Relaxed structures: KGeAsCl2

Hydrostatic pressure was applied to KGeAsCl2. The atoms and the lattice relaxed at each pressure.

KGeAsCl2 (P-6m2), at 1.5 GPa, relaxed in PBE (VASP):
{"group": "P-6m2", "cell": {"a": 4.363, "c": 8.693}, "sites": [["As", "1a", 0, 0, 0], ["Cl", "2h", "1/3", "2/3", 0.2956], ["Ge", "1c", "1/3", "2/3", 0], ["K", "1f", "2/3", "1/3", 0.5]]}

KGeAsCl2 (P-6m2), at 3 GPa, relaxed in PBE (VASP):
{"group": "P-6m2", "cell": {"a": 4.302, "c": 8.57}, "sites": [["As", "1a", 0, 0, 0], ["Cl", "2h", "1/3", "2/3", 0.2972], ["Ge", "1c", "1/3", "2/3", 0], ["K", "1f", "2/3", "1/3", 0.5]]}

KGeAsCl2 (P-6m2), at 4.5 GPa, relaxed in PBE (VASP):
{"group": "P-6m2", "cell": {"a": 4.25, "c": 8.466}, "sites": [["As", "1a", 0, 0, 0], ["Cl", "2h", "1/3", "2/3", 0.2984], ["Ge", "1c", "1/3", "2/3", 0], ["K", "1f", "2/3", "1/3", 0.5]]}
